Relaxed structures from a DFT study of these cases:
- interstitial Ni in Ni5Al3 (Cmmm)
- Ni vacancy in Ni5Al3 (Cmmm)
- Al vacancy in Ni5Al3 (Cmmm)
- Ni on Al's site in Ni5Al3 (Cmmm)
- interstitial Al in Ni5Al3 (Cmmm)
- Al on Ni's site in Ni5Al3 (Cmmm)

They can include metastable forms and reference structures, such as a clean host or a free molecule. Learned potentials proposed many of the starting structures, and made any amorphous part.

A periodic cell (Al73Ni120), relaxed in r2SCAN:
193
Lattice="0 -7.413 -11.1975 0 -7.413 11.1975 -13.1223 -7.413 0" pbc="T T T"
Al -9.79 -12.737 -9.303
Ni -8.005 -11.09 -9.326
Ni -5.107 -11.136 -9.319
Al -3.313 -9.501 -9.297
Ni -11.16 -14.826 -9.178
Ni -1.959 -7.413 -9.154
Ni -11.471 -12.98 -7.458
Ni -9.837 -11.113 -7.461
Al -6.562 -11.117 -7.456
Ni -3.286 -11.13 -7.457
Ni -0.001 -7.413 -7.464
Al -9.754 -14.826 -7.372
Ni -8.182 -12.954 -7.438
Ni -4.936 -9.285 -7.443
Ni -1.658 -9.266 -7.438
Al -3.373 -7.413 -7.38
Al -13.12 -16.472 -5.598
Ni -11.318 -14.826 -5.593
Al -13.12 -13.18 -5.598
Al -6.56 -13.173 -5.597
Al -9.842 -12.755 -5.588
Al -3.285 -12.756 -5.612
Ni -11.656 -11.12 -5.599
Ni -8.032 -11.12 -5.599
Ni -5.092 -11.12 -5.599
Ni -1.469 -11.12 -5.599
Al -9.842 -9.484 -5.61
Al -3.285 -9.483 -5.586
Al -6.56 -9.066 -5.601
Ni -1.803 -7.413 -5.595
Ni -8.336 -14.826 -5.544
Ni -4.783 -7.413 -5.549
Ni -4.936 -12.954 -3.754
Ni -1.658 -12.973 -3.76
Ni -8.182 -9.286 -3.759
Ni -11.487 -16.681 -3.733
Ni -8.193 -16.672 -3.728
Ni -13.121 -14.826 -3.731
Al -9.851 -14.826 -3.726
Ni -6.544 -14.826 -3.735
Ni -11.487 -12.971 -3.733
Ni -8.193 -12.98 -3.728
Ni -9.837 -11.126 -3.737
Al -6.562 -11.122 -3.742
Ni -3.286 -11.109 -3.741
Al -0.001 -11.136 -3.729
Ni -11.471 -9.259 -3.739
Ni -4.93 -9.261 -3.731
Ni -1.636 -9.263 -3.735
Ni -6.568 -7.413 -3.742
Al -3.274 -7.413 -3.727
Ni -4.93 -5.565 -3.731
Ni -1.636 -5.563 -3.735
Al -0.001 -3.69 -3.729
Ni -11.648 -18.527 -1.874
Al -9.836 -16.882 -1.873
Al -6.541 -16.458 -1.871
Ni -11.311 -14.826 -1.862
Ni -8.359 -14.826 -1.869
Ni -4.74 -14.826 -1.888
Al -6.541 -13.194 -1.871
Al -9.836 -12.77 -1.873
Al -3.313 -12.738 -1.9
Ni -11.648 -11.125 -1.874
Ni -8.005 -11.149 -1.872
Ni -5.107 -11.103 -1.878
Ni -1.482 -11.096 -1.881
Al -9.79 -9.502 -1.895
Al -3.293 -9.464 -1.873
Al -6.571 -9.058 -1.876
Al 0.001 -9.053 -1.868
Ni -8.352 -7.413 -1.934
Ni -4.768 -7.413 -1.869
Ni -1.812 -7.413 -1.862
Al -6.571 -5.768 -1.876
Al 0.001 -5.773 -1.868
Al -3.293 -5.362 -1.873
Ni -1.482 -3.73 -1.881
Al -0.047 -13.21 -1.849
Al -0.047 -1.616 -1.849
Ni -11.34 -20.182 0
Al -6.542 -18.515 0
Ni -9.757 -18.449 0
Ni -11.478 -16.675 0
Ni -4.903 -16.696 0
Ni -8.16 -16.636 0
Al -9.836 -14.826 0
Ni -6.513 -14.826 0
Al -3.348 -14.826 0
Ni -0.957 -14.826 0
Ni -11.478 -12.977 0
Ni -8.16 -13.016 0
Ni -4.903 -12.956 0
Ni -1.791 -12.761 0
Ni -9.757 -11.203 0
Al -6.542 -11.137 0
Al -0.01 -11.099 0
Ni -3.363 -11.032 0
Ni -11.34 -9.47 0
Ni -8.174 -9.325 0
Ni -1.646 -9.258 0
Ni -4.97 -9.224 0
Al -12.051 -7.413 0
Al -9.598 -7.413 0
Ni -6.619 -7.413 0
Al -3.291 -7.413 0
Ni 0.001 -7.413 0
Ni -4.97 -5.602 0
Ni -1.646 -5.568 0
Ni -8.174 -5.501 0
Ni -3.363 -3.794 0
Al -0.01 -3.727 0
Ni -1.791 -2.065 0
Al -0.047 -13.21 1.849
Al -0.047 -1.616 1.849
Ni -11.648 -18.527 1.874
Al -9.836 -16.882 1.873
Al -6.541 -16.458 1.871
Ni -11.311 -14.826 1.862
Ni -8.359 -14.826 1.869
Ni -4.74 -14.826 1.888
Al -6.541 -13.194 1.871
Al -9.836 -12.77 1.873
Al -3.313 -12.738 1.9
Ni -11.648 -11.125 1.874
Ni -8.005 -11.149 1.872
Ni -5.107 -11.103 1.878
Ni -1.482 -11.096 1.881
Al -9.79 -9.502 1.895
Al -3.293 -9.464 1.873
Al -6.571 -9.058 1.876
Al 0.001 -9.053 1.868
Ni -8.352 -7.413 1.934
Ni -4.768 -7.413 1.869
Ni -1.812 -7.413 1.862
Al -6.571 -5.768 1.876
Al 0.001 -5.773 1.868
Al -3.293 -5.362 1.873
Ni -1.482 -3.73 1.881
Ni -11.487 -16.681 3.733
Ni -8.193 -16.672 3.728
Ni -13.121 -14.826 3.731
Al -9.851 -14.826 3.726
Ni -6.544 -14.826 3.735
Ni -11.487 -12.971 3.733
Ni -8.193 -12.98 3.728
Ni -9.837 -11.126 3.737
Al -6.562 -11.122 3.742
Ni -3.286 -11.109 3.741
Al -0.001 -11.136 3.729
Ni -11.471 -9.259 3.739
Ni -4.93 -9.261 3.731
Ni -1.636 -9.263 3.735
Ni -6.568 -7.413 3.742
Al -3.274 -7.413 3.727
Ni -4.93 -5.565 3.731
Ni -1.636 -5.563 3.735
Al -0.001 -3.69 3.729
Ni -4.936 -12.954 3.754
Ni -1.658 -12.973 3.76
Ni -8.182 -9.286 3.759
Ni -8.336 -14.826 5.544
Ni -4.783 -7.413 5.549
Al -13.12 -16.472 5.598
Ni -11.318 -14.826 5.593
Al -13.12 -13.18 5.598
Al -6.56 -13.173 5.597
Al -9.842 -12.755 5.588
Al -3.285 -12.756 5.612
Ni -11.656 -11.12 5.599
Ni -8.032 -11.12 5.599
Ni -5.092 -11.12 5.599
Ni -1.469 -11.12 5.599
Al -9.842 -9.484 5.61
Al -3.285 -9.483 5.586
Al -6.56 -9.066 5.601
Ni -1.803 -7.413 5.595
Al -9.754 -14.826 7.372
Ni -8.182 -12.954 7.438
Ni -4.936 -9.285 7.443
Ni -1.658 -9.266 7.438
Al -3.373 -7.413 7.38
Ni -11.471 -12.98 7.458
Ni -9.837 -11.113 7.461
Al -6.562 -11.117 7.456
Ni -3.286 -11.13 7.457
Ni -0.001 -7.413 7.464
Ni -11.16 -14.826 9.178
Ni -1.959 -7.413 9.154
Al -9.79 -12.737 9.303
Ni -8.005 -11.09 9.326
Ni -5.107 -11.136 9.319
Al -3.313 -9.501 9.297

A periodic cell (Al73Ni120), relaxed in r2SCAN:
193
Lattice="0 -7.413 -11.1975 0 -7.413 11.1975 -13.1223 -7.413 0" pbc="T T T"
Ni -11.349 -14.826 -9.329
Al -9.83 -12.756 -9.324
Ni -8.019 -11.123 -9.328
Ni -5.104 -11.116 -9.328
Al -3.292 -9.483 -9.324
Ni -1.774 -7.413 -9.329
Al -9.832 -14.826 -7.466
Ni -11.457 -12.987 -7.463
Ni -8.189 -12.978 -7.458
Ni -9.822 -11.129 -7.46
Al -6.561 -11.12 -7.455
Ni -3.301 -11.11 -7.46
Ni -4.933 -9.261 -7.458
Ni -1.666 -9.252 -7.463
Al -3.291 -7.413 -7.466
Ni 0 -7.413 -7.46
Ni -11.291 -14.826 -5.595
Ni -8.357 -14.826 -5.599
Al -6.552 -13.188 -5.59
Al -9.814 -12.773 -5.594
Al -3.282 -12.749 -5.591
Ni -11.63 -11.174 -5.614
Ni -8.025 -11.12 -5.591
Ni -5.097 -11.119 -5.591
Ni -1.492 -11.065 -5.614
Al -9.84 -9.49 -5.591
Al -3.309 -9.466 -5.594
Al -6.571 -9.051 -5.59
Al 0 -9.026 -5.603
Ni -4.765 -7.413 -5.599
Ni -1.832 -7.413 -5.595
Al 0 -5.8 -5.603
Ni -11.458 -16.653 -3.732
Ni -8.191 -16.684 -3.729
Al -9.811 -14.826 -3.731
Ni -6.55 -14.826 -3.727
Ni -11.458 -12.999 -3.732
Ni -8.191 -12.968 -3.729
Ni -4.918 -12.969 -3.727
Ni -1.577 -12.985 -3.738
Ni -9.851 -11.118 -3.73
Al -6.561 -11.12 -3.728
Ni -3.272 -11.121 -3.73
Al 0 -11.051 -3.75
Ni -11.545 -9.254 -3.738
Ni -8.205 -9.27 -3.727
Ni -4.931 -9.271 -3.729
Ni -1.664 -9.24 -3.732
Ni -6.572 -7.413 -3.727
Al -3.311 -7.413 -3.731
Ni 0 -7.413 -3.734
Ni -4.931 -5.555 -3.729
Ni -1.664 -5.586 -3.732
Al 0 -3.775 -3.75
Ni -11.623 -18.438 -1.852
Al -9.805 -16.873 -1.862
Al -6.547 -16.461 -1.868
Ni -11.286 -14.826 -1.862
Ni -8.354 -14.826 -1.863
Ni -4.722 -14.826 -1.86
Al -6.547 -13.191 -1.868
Al -9.805 -12.779 -1.862
Al -3.27 -12.741 -1.86
Ni -11.623 -11.214 -1.852
Ni -8.027 -11.116 -1.865
Ni -5.095 -11.123 -1.865
Ni -1.499 -11.025 -1.852
Al -9.853 -9.498 -1.86
Al -3.317 -9.46 -1.862
Al -6.576 -9.048 -1.868
Al 0 -9.011 -1.86
Ni -8.4 -7.413 -1.86
Ni -4.768 -7.413 -1.863
Ni -1.837 -7.413 -1.862
Al -6.576 -5.778 -1.868
Al 0 -5.815 -1.86
Al -3.317 -5.366 -1.862
Ni -1.499 -3.801 -1.852
Al 0 -12.829 -1.81
Al 0 -1.997 -1.81
Ni -11.515 -20.355 0.039
Ni -9.83 -18.522 0.004
Ni -8.178 -16.677 -0.003
Ni -4.935 -16.694 0.01
Ni -11.459 -16.649 0.018
Al -9.817 -14.826 0.005
Ni -6.54 -14.826 -0.001
Ni -11.459 -13.003 0.018
Ni -8.178 -12.975 -0.003
Ni -4.935 -12.958 0.01
Ni -1.607 -12.942 0.039
Ni -9.83 -11.13 0.004
Al -6.561 -11.12 -0.003
Ni -3.292 -11.109 0.004
Al 0 -11.028 0.045
Ni -11.515 -9.297 0.039
Ni -8.187 -9.281 0.01
Ni -4.944 -9.264 -0.003
Ni -1.664 -9.236 0.018
Ni -6.582 -7.413 -0.001
Al -3.305 -7.413 0.005
Ni 0 -7.413 0.016
Ni -4.944 -5.562 -0.003
Ni -1.664 -5.59 0.018
Ni -8.187 -5.545 0.01
Al 0 -3.798 0.045
Ni -3.292 -3.717 0.004
Ni -1.607 -1.884 0.039
Al -3.353 -14.826 0.078
Al -9.77 -7.413 0.078
Ni -8.328 -14.826 1.837
Ni -4.794 -7.413 1.837
Ni -11.628 -18.511 1.876
Al -9.807 -16.892 1.858
Al -6.56 -16.48 1.872
Ni -11.294 -14.826 1.875
Ni -4.786 -14.826 1.904
Al -6.56 -13.172 1.872
Al 0 -13.118 1.933
Al -9.807 -12.761 1.858
Al -3.292 -12.756 1.874
Ni -11.628 -11.141 1.876
Ni -8.019 -11.116 1.869
Ni -5.104 -11.123 1.869
Ni -1.494 -11.098 1.876
Al -9.83 -9.483 1.874
Al -3.315 -9.479 1.858
Al -6.562 -9.067 1.872
Al 0 -9.022 1.903
Ni -8.337 -7.413 1.904
Ni -1.829 -7.413 1.875
Al -6.562 -5.759 1.872
Al 0 -5.804 1.903
Al -3.315 -5.347 1.858
Ni -1.494 -3.728 1.876
Al 0 -1.708 1.933
Ni -11.435 -16.687 3.704
Ni -8.187 -16.694 3.734
Al -9.754 -14.826 3.68
Ni -6.577 -14.826 3.741
Ni -11.435 -12.965 3.704
Ni -8.187 -12.958 3.734
Ni -4.933 -12.978 3.74
Ni -1.666 -12.987 3.735
Al 0 -11.156 3.708
Ni -9.822 -11.11 3.737
Al -6.561 -11.12 3.742
Ni -3.301 -11.129 3.737
Ni -11.457 -9.252 3.735
Ni -8.189 -9.261 3.74
Ni -4.935 -9.281 3.734
Ni -1.687 -9.274 3.704
Ni -6.545 -7.413 3.741
Al -3.368 -7.413 3.68
Ni -1.687 -5.552 3.704
Ni -4.935 -5.545 3.734
Al 0 -3.67 3.708
Ni 0 -7.413 3.806
Ni -11.157 -14.826 5.486
Al 0 -9.281 5.452
Ni -1.965 -7.413 5.486
Al 0 -5.545 5.452
Ni -8.384 -14.826 5.608
Al -6.571 -13.188 5.607
Al -3.309 -12.773 5.604
Al -9.84 -12.749 5.607
Ni -1.492 -11.174 5.583
Ni -11.63 -11.065 5.583
Ni -8.025 -11.119 5.606
Ni -5.097 -11.12 5.606
Al -9.814 -9.466 5.604
Al -3.282 -9.49 5.607
Al -6.552 -9.051 5.607
Ni -4.739 -7.413 5.608
Ni 0 -7.413 6.546
Al -9.858 -14.826 7.459
Ni -11.545 -12.985 7.46
Ni -8.205 -12.969 7.47
Ni -9.851 -11.121 7.467
Al -6.561 -11.12 7.47
Ni -3.272 -11.118 7.467
Ni -4.918 -9.27 7.47
Ni -1.577 -9.254 7.46
Al -3.264 -7.413 7.459
Ni 0 -7.413 8.564
Al -9.853 -12.741 9.337
Ni -8.027 -11.123 9.333
Ni -5.095 -11.116 9.333
Al -3.27 -9.498 9.337
Ni -11.107 -14.826 9.442
Ni -2.015 -7.413 9.442
Al 0 -7.413 11.108
Al -6.561 -11.12 11.195

A periodic cell (Al73Ni120), relaxed in r2SCAN:
193
Lattice="0 -7.413 -11.1975 0 -7.413 11.1975 -13.1223 -7.413 0" pbc="T T T"
Ni -11.349 -14.826 -9.335
Al -9.901 -12.786 -9.333
Ni -8.08 -11.232 -9.325
Ni -5.092 -11.064 -9.329
Al -3.006 -9.693 -9.337
Ni -1.827 -7.413 -9.338
Al -9.882 -14.826 -7.469
Ni -11.513 -12.975 -7.463
Ni -8.227 -13.006 -7.464
Ni -9.866 -11.146 -7.461
Al -3.396 -7.413 -7.54
Ni -0.007 -7.413 -7.47
Al -6.596 -11.185 -7.427
Ni -3.24 -11.161 -7.429
Ni -1.613 -9.269 -7.437
Ni -4.934 -9.42 -7.304
Ni -11.324 -14.826 -5.592
Ni -8.393 -14.826 -5.609
Al -6.57 -13.201 -5.592
Al -9.867 -12.772 -5.604
Al -3.257 -12.779 -5.589
Ni -5.077 -11.171 -5.561
Ni -11.66 -11.125 -5.588
Ni -8.074 -11.133 -5.587
Ni -1.453 -11.128 -5.588
Al -9.877 -9.483 -5.57
Al -3.26 -9.483 -5.585
Al -6.581 -9.048 -5.602
Al -0.002 -9.047 -5.588
Ni -4.748 -7.413 -5.594
Ni -1.837 -7.413 -5.649
Al -0.002 -5.779 -5.588
Ni -8.23 -16.682 -3.752
Ni -8.23 -12.97 -3.752
Al -6.58 -11.097 -3.756
Ni -4.922 -9.253 -3.751
Ni -4.922 -5.573 -3.751
Al -13.117 -18.53 -3.728
Ni -11.479 -16.673 -3.728
Al -9.845 -14.826 -3.733
Ni -6.569 -14.826 -3.749
Ni -11.479 -12.979 -3.728
Ni -4.909 -12.98 -3.742
Ni -1.638 -12.972 -3.724
Al -13.117 -11.122 -3.728
Ni -9.859 -11.119 -3.73
Ni -3.274 -11.116 -3.735
Ni -11.493 -9.264 -3.723
Ni -8.22 -9.261 -3.738
Ni -1.633 -9.265 -3.737
Ni -6.572 -7.413 -3.743
Al -3.262 -7.413 -3.748
Ni -0.007 -7.413 -3.737
Ni -1.633 -5.561 -3.737
Al -6.581 -16.548 -1.972
Al -6.581 -13.104 -1.972
Ni -11.645 -18.527 -1.873
Al -9.834 -16.891 -1.871
Al -13.115 -16.462 -1.874
Ni -11.304 -14.826 -1.869
Ni -8.327 -14.826 -1.888
Ni -4.789 -14.826 -1.891
Al -13.115 -13.19 -1.874
Al -0.004 -13.189 -1.876
Al -9.834 -12.761 -1.871
Al -3.282 -12.756 -1.877
Ni -11.645 -11.125 -1.873
Ni -8.051 -11.091 -1.886
Ni -5.098 -11.057 -1.917
Ni -1.464 -11.112 -1.876
Al -9.857 -9.469 -1.866
Al -3.269 -9.46 -1.884
Al -6.57 -9.03 -1.88
Ni -8.392 -7.413 -1.863
Ni -4.741 -7.413 -1.881
Ni -1.804 -7.413 -1.872
Al -6.57 -5.796 -1.88
Al -3.269 -5.366 -1.884
Ni -1.464 -3.714 -1.876
Al -0.004 -1.637 -1.876
Ni -5.007 -16.83 -0.174
Ni -5.007 -12.823 -0.174
Ni -11.507 -20.382 -0.008
Al -13.103 -18.512 -0.024
Ni -9.841 -18.546 -0.005
Ni -11.456 -16.674 -0.014
Ni -8.155 -16.688 -0.043
Ni -13.097 -14.826 -0.016
Al -9.813 -14.826 -0.022
Ni -0.006 -14.826 0
Ni -11.456 -12.978 -0.014
Ni -8.155 -12.964 -0.043
Ni -1.608 -12.967 -0.037
Al -13.103 -11.14 -0.024
Ni -9.841 -11.106 -0.005
Ni -3.259 -11.086 -0.043
Al -6.6 -11.049 -0.014
Ni -11.507 -9.271 -0.008
Ni -4.915 -9.261 -0.01
Ni -8.226 -9.229 0
Ni -1.624 -9.239 -0.008
Al -9.879 -7.413 0
Ni -6.557 -7.413 -0.003
Al -3.28 -7.413 -0.005
Ni -8.226 -5.597 0
Ni -4.915 -5.566 -0.01
Ni -1.624 -5.587 -0.008
Al -6.6 -3.777 -0.014
Ni -3.259 -3.74 -0.043
Ni -1.608 -1.859 -0.037
Al -6.465 -14.826 0.085
Al -3.392 -14.826 0.063
Ni -11.664 -18.514 1.861
Al -9.822 -16.906 1.855
Al -13.074 -16.412 1.863
Ni -4.797 -15.862 1.863
Ni -11.251 -14.826 1.851
Ni -8.395 -14.826 1.879
Ni -4.797 -13.79 1.863
Al -13.074 -13.241 1.863
Al -0.02 -13.166 1.863
Al -9.822 -12.746 1.855
Al -3.006 -12.546 1.86
Ni -5.092 -11.175 1.869
Ni -11.664 -11.138 1.861
Ni -8.08 -11.007 1.873
Ni -1.353 -10.991 1.862
Al -9.901 -9.453 1.864
Al -3.289 -9.494 1.863
Al -6.54 -9.035 1.869
Ni -8.387 -7.413 1.867
Ni -4.729 -7.413 1.866
Ni -1.811 -7.413 1.863
Al -6.54 -5.791 1.869
Al -3.289 -5.332 1.863
Ni -1.353 -3.835 1.862
Al -0.02 -1.66 1.863
Al -6.849 -16.669 1.975
Al -6.849 -12.983 1.975
Al -13.104 -18.515 3.75
Ni -11.455 -16.679 3.737
Ni -13.091 -14.826 3.743
Ni -6.5 -14.826 3.664
Ni -11.455 -12.973 3.737
Al -13.104 -11.137 3.75
Ni -9.866 -11.093 3.737
Ni -11.513 -9.264 3.734
Ni -4.912 -9.264 3.741
Ni -8.227 -9.233 3.734
Ni -1.617 -9.235 3.734
Ni -6.556 -7.413 3.735
Al -3.276 -7.413 3.732
Ni -4.912 -5.562 3.741
Ni -1.617 -5.591 3.734
Ni -8.274 -16.694 3.81
Al -9.857 -14.826 3.751
Ni -8.274 -12.958 3.81
Ni -1.613 -12.97 3.761
Al -6.596 -11.054 3.77
Ni -3.24 -11.078 3.769
Ni -4.934 -12.819 3.893
Al -13.116 -16.467 5.606
Ni -11.322 -14.826 5.614
Ni -8.383 -14.826 5.608
Al -13.116 -13.185 5.606
Al -6.581 -13.191 5.595
Al -9.877 -12.756 5.627
Al -3.26 -12.756 5.613
Ni -11.66 -11.114 5.61
Ni -8.074 -11.106 5.611
Ni -5.077 -11.068 5.637
Ni -1.453 -11.111 5.609
Al -9.867 -9.467 5.594
Al -3.257 -9.46 5.608
Al -6.57 -9.038 5.605
Ni -4.738 -7.413 5.604
Ni -1.798 -7.413 5.6
Al -6.58 -11.142 7.441
Al -9.852 -14.826 7.47
Ni -11.493 -12.975 7.474
Ni -8.22 -12.978 7.459
Ni -9.859 -11.12 7.467
Ni -3.274 -11.123 7.462
Ni -4.909 -9.259 7.456
Ni -1.638 -9.267 7.474
Al -3.26 -7.413 7.473
Ni -0.014 -7.413 7.473
Ni -11.325 -14.826 9.327
Al -9.857 -12.77 9.331
Ni -5.098 -11.182 9.28
Ni -8.051 -11.148 9.311
Al -3.282 -9.483 9.321
Ni -1.846 -7.413 9.38

A periodic cell (Al72Ni121), relaxed in r2SCAN:
193
Lattice="0 -7.413 -11.1975 0 -7.413 11.1975 -13.1223 -7.413 0" pbc="T T T"
Ni -11.309 -14.759 -9.331
Al -9.551 -12.871 -9.331
Ni -7.947 -11.122 -9.331
Ni -5.137 -11.122 -9.331
Al -3.326 -9.534 -9.331
Ni -1.929 -7.545 -9.331
Ni -9.907 -11.122 -7.54
Ni -3.309 -11.122 -7.45
Ni -4.942 -9.267 -7.451
Ni -1.659 -9.301 -7.458
Al -9.809 -14.86 -7.448
Ni -8.157 -12.98 -7.417
Al -6.546 -11.122 -7.441
Ni -0.038 -7.457 -7.426
Al -3.299 -7.432 -7.443
Ni -11.473 -13.12 -7.307
Ni -11.314 -14.874 -5.559
Ni -8.35 -14.838 -5.587
Al -6.546 -13.191 -5.578
Al -9.827 -12.759 -5.597
Al -3.288 -12.76 -5.59
Ni -11.656 -11.122 -5.593
Ni -8.031 -11.122 -5.594
Ni -5.088 -11.122 -5.579
Ni -1.476 -11.122 -5.595
Al -9.827 -9.485 -5.597
Al -3.288 -9.484 -5.59
Al -6.546 -9.053 -5.578
Al -0.01 -9.074 -5.582
Ni -4.754 -7.411 -5.589
Ni -1.824 -7.426 -5.587
Al -0.018 -5.78 -5.581
Ni -11.478 -16.69 -3.721
Ni -8.194 -16.682 -3.732
Al -9.827 -14.828 -3.733
Ni -6.552 -14.829 -3.733
Ni -11.478 -12.967 -3.744
Ni -8.194 -12.975 -3.733
Ni -4.92 -12.971 -3.727
Ni -1.649 -12.975 -3.728
Ni -9.835 -11.122 -3.737
Al -6.566 -11.122 -3.728
Ni -3.273 -11.122 -3.725
Al -0.015 -11.122 -3.721
Ni -11.478 -9.277 -3.744
Ni -8.194 -9.269 -3.733
Ni -4.92 -9.273 -3.727
Ni -1.649 -9.269 -3.728
Ni -6.552 -7.415 -3.732
Al -3.289 -7.415 -3.733
Ni -0.005 -7.415 -3.733
Ni -4.92 -5.558 -3.738
Ni -1.649 -5.562 -3.737
Al -0.015 -3.709 -3.744
Ni -11.656 -18.535 -1.872
Al -9.827 -16.898 -1.868
Al -6.546 -16.466 -1.887
Ni -11.314 -14.783 -1.907
Ni -8.35 -14.819 -1.879
Ni -4.754 -14.824 -1.876
Al -6.555 -13.179 -1.866
Al -0.018 -13.193 -1.884
Al -9.836 -12.752 -1.874
Al -3.282 -12.756 -1.875
Ni -11.658 -11.122 -1.878
Ni -8.023 -11.122 -1.86
Ni -5.089 -11.122 -1.87
Al -9.836 -9.492 -1.874
Al -3.282 -9.488 -1.875
Al -6.555 -9.065 -1.866
Al -0.018 -9.051 -1.884
Ni -8.35 -7.425 -1.878
Ni -4.754 -7.42 -1.876
Ni -1.824 -7.405 -1.878
Al -6.546 -5.778 -1.887
Al -0.01 -5.757 -1.883
Al -3.288 -5.347 -1.875
Ni -1.476 -3.709 -1.87
Al -0.01 -1.661 -1.883
Ni -1.445 -11.122 -1.822
Ni -11.473 -20.533 -0.158
Ni -11.473 -16.537 -0.159
Ni -8.157 -16.677 -0.048
Ni -4.942 -16.68 -0.014
Al -9.809 -14.797 -0.017
Ni -6.55 -14.809 -0.006
Al -3.299 -14.845 -0.022
Ni -11.482 -12.979 -0.008
Ni -8.19 -12.953 0.002
Ni -4.903 -12.974 -0.005
Ni -1.673 -12.978 -0.033
Al -13.116 -11.122 -0.003
Ni -9.849 -11.122 -0.001
Al -6.54 -11.122 0.003
Ni -3.282 -11.122 0.002
Ni -11.482 -9.265 -0.008
Ni -8.19 -9.291 0.002
Ni -4.902 -9.27 -0.005
Ni -1.673 -9.266 -0.034
Al -9.809 -7.447 -0.017
Ni -6.55 -7.435 -0.006
Al -3.299 -7.399 -0.022
Ni -0.038 -7.374 -0.04
Ni -8.157 -5.567 -0.048
Ni -4.942 -5.564 -0.014
Ni -1.659 -5.53 -0.007
Ni -3.309 -3.709 -0.015
Ni -1.659 -1.888 -0.007
Al -13.018 -18.535 0.071
Ni -9.907 -18.535 0.075
Ni -11.626 -19.564 1.866
Ni -11.626 -17.505 1.866
Al -9.551 -16.786 1.866
Al -6.558 -16.451 1.866
Ni -11.309 -14.898 1.866
Ni -8.333 -14.754 1.866
Ni -4.736 -14.838 1.866
Al -0.28 -13.404 1.866
Al -13.109 -13.204 1.866
Al -6.52 -13.169 1.866
Al -9.863 -12.76 1.866
Al -3.267 -12.78 1.866
Ni -11.665 -11.122 1.866
Ni -8.029 -11.122 1.866
Ni -5.067 -11.122 1.866
Ni -1.468 -11.122 1.866
Al -9.863 -9.484 1.866
Al -3.267 -9.464 1.866
Al -6.52 -9.075 1.866
Al -13.109 -9.04 1.866
Al -0.28 -8.84 1.866
Ni -8.332 -7.49 1.866
Ni -4.736 -7.406 1.866
Ni -1.929 -7.286 1.866
Al -6.558 -5.793 1.866
Al -3.326 -5.297 1.866
Ni -1.467 -3.709 1.866
Al -13.018 -18.535 3.661
Al -9.809 -14.797 3.75
Ni -6.55 -14.809 3.738
Ni -11.482 -12.979 3.741
Ni -8.19 -12.953 3.731
Ni -4.903 -12.974 3.737
Al -13.116 -11.122 3.735
Ni -9.849 -11.122 3.733
Al -6.54 -11.122 3.73
Ni -3.282 -11.122 3.731
Ni -11.482 -9.265 3.741
Ni -8.19 -9.291 3.731
Ni -4.902 -9.27 3.738
Ni -6.55 -7.435 3.738
Ni -4.942 -5.564 3.747
Ni -1.659 -5.53 3.739
Ni -8.157 -16.677 3.781
Ni -1.673 -12.978 3.766
Ni -1.673 -9.266 3.766
Al -3.299 -7.399 3.755
Ni -0.038 -7.374 3.772
Ni -11.473 -16.537 3.891
Ni -11.314 -14.783 5.639
Ni -8.35 -14.819 5.611
Al -6.555 -13.179 5.599
Al -9.836 -12.752 5.607
Al -3.282 -12.756 5.608
Ni -11.658 -11.122 5.611
Ni -8.023 -11.122 5.593
Ni -5.089 -11.122 5.602
Ni -1.445 -11.122 5.554
Al -9.836 -9.492 5.606
Al -3.282 -9.488 5.608
Al -6.555 -9.065 5.599
Al -0.018 -9.051 5.616
Ni -4.754 -7.42 5.608
Ni -1.824 -7.405 5.611
Al -0.01 -5.757 5.616
Al -9.827 -14.828 7.465
Ni -11.478 -12.967 7.476
Ni -8.194 -12.975 7.466
Ni -9.835 -11.122 7.469
Al -6.566 -11.122 7.46
Ni -3.273 -11.122 7.457
Ni -4.92 -9.273 7.459
Ni -1.649 -9.269 7.461
Al -3.289 -7.415 7.465
Ni -0.005 -7.415 7.465
Ni -11.314 -14.874 9.291
Al -9.827 -12.759 9.329
Ni -8.031 -11.122 9.327
Ni -5.088 -11.122 9.312
Al -3.288 -9.484 9.323
Ni -1.824 -7.426 9.319
Al -6.546 -11.122 11.174
Ni -0.038 -7.457 11.158
